Relaxed structures: PdSn3 with Bi on 10 of 24 Sn sites

The cell and atoms relaxed within their starting symmetry. The learned potential PET-MAD chose the sites of any additives.

The crystal (Bi10Pd8Sn14), relaxed in r2SCAN:
{"group": "P-1", "cell": {"a": 9.319, "b": 9.359, "c": 9.49, "alpha": 79.8, "beta": 75.93, "gamma": 89.82}, "sites": [["Bi", "2i", 0.081, 0.2362, 0.6705], ["Bi", "2i", 0.0869, 0.888, 0.658], ["Bi", "2i", 0.088, 0.4334, 0.3309], ["Bi", "2i", 0.4136, 0.0667, 0.6685], ["Bi", "2i", 0.4179, 0.2713, 0.3316], ["Pd", "2i", 0.2136, 0.2124, 0.156], ["Pd", "2i", 0.2152, 0.7196, 0.1601], ["Pd", "2i", 0.2873, 0.777, 0.8405], ["Pd", "2i", 0.2939, 0.2918, 0.8356], ["Sn", "2i", 0.0003, 0.3387, 0.0015], ["Sn", "2i", 0.1623, 0.0004, 0.9958], ["Sn", "2i", 0.2483, 0.9375, 0.3157], ["Sn", "2i", 0.2631, 0.5652, 0.6693], ["Sn", "2i", 0.3395, 0.5001, 0.0005], ["Sn", "2i", 0.414, 0.6143, 0.333], ["Sn", "2i", 0.4992, 0.8386, 0.0007]]}
